Relaxed surfaces of Na3HoCl6 (P21/c)

Miller indices refer to the conventional cell with roughly a = 6.9 Å, b = 7.3 Å, c = 12.2 Å, beta = 123.5°. A slab's termination, or an adsorbate's site, needn't be the most stable one. Unless it was free, the lattice is the bulk crystal's, which may come from another functional.

A (001) slab (12 Cl, 2 Ho and 6 Na atoms), relaxed in r2SCAN+rVV10 with the first 8 atoms held:
20
Lattice="6.6826 0 0 0 7.212 0 0 0 25.1952" pbc="T T F"
Cl 2.246 5.916 10.781
Cl 1.238 2.218 10.885
Na 3.26 0.638 12.523
Cl 5.85 6.769 12.512
Cl 4.474 3.163 12.683
Na 0.381 4.244 12.673
Cl 2.404 5.824 14.31
Cl 1.396 2.31 14.414
Cl 1.08 0.283 7.671
Na 3.437 6.54 8.249
Cl 5.517 5.083 9.208
Cl 4.616 1.371 9.396
Ho 0.069 0.052 10.012
Na 3.514 3.599 10.271
Na 0.127 7.205 14.924
Ho 3.573 3.658 15.183
Cl 5.708 4.977 15.799
Cl 4.807 1.477 15.987
Na 0.205 2.934 16.947
Cl 2.561 3.889 17.524

A (001) slab (12 Cl, 2 Ho and 6 Na atoms), relaxed in r2SCAN+rVV10 with the first 12 atoms held:
20
Lattice="6.6826 0 0 0 7.212 0 0 0 25.1952" pbc="T T F"
Cl 1.08 0.283 6.421
Na 3.437 6.54 6.999
Cl 5.517 5.083 7.958
Cl 4.616 1.371 8.146
Ho 0.069 0.052 8.762
Na 3.514 3.599 9.021
Cl 2.246 5.916 9.531
Cl 1.238 2.218 9.635
Na 3.26 0.638 11.273
Cl 5.85 6.769 11.262
Cl 4.474 3.163 11.433
Na 0.381 4.244 11.423
Cl 2.395 5.818 13.014
Cl 1.517 2.283 13.238
Na 0.147 0.037 13.663
Ho 3.635 3.704 13.945
Cl 5.793 4.999 14.514
Cl 4.879 1.539 14.788
Na 0.289 2.983 15.723
Cl 2.628 4.002 16.28

A (001) slab with CO added as an adsorbate (1 C, 12 Cl, 2 Ho, 6 Na and 1 O atoms), relaxed in r2SCAN+rVV10 with the first 12 atoms held:
22
Lattice="6.6826 0 0 0 7.212 0 0 0 25.1952" pbc="T T F"
Cl 1.08 0.283 6.421
Na 3.437 6.54 6.999
Cl 5.517 5.083 7.958
Cl 4.616 1.371 8.146
Ho 0.069 0.052 8.762
Na 3.514 3.599 9.021
Cl 2.246 5.916 9.531
Cl 1.238 2.218 9.635
Na 3.26 0.638 11.273
Cl 5.85 6.769 11.262
Cl 4.474 3.163 11.433
Na 0.381 4.244 11.423
Cl 2.401 5.821 13.02
Cl 1.517 2.289 13.246
Na 0.147 0.042 13.66
Ho 3.642 3.704 13.943
Cl 5.804 4.993 14.501
Cl 4.868 1.529 14.777
Na 0.288 2.973 15.748
Cl 2.653 4.006 16.292
C 5.748 3.799 17.943
O 5.263 4.313 18.816
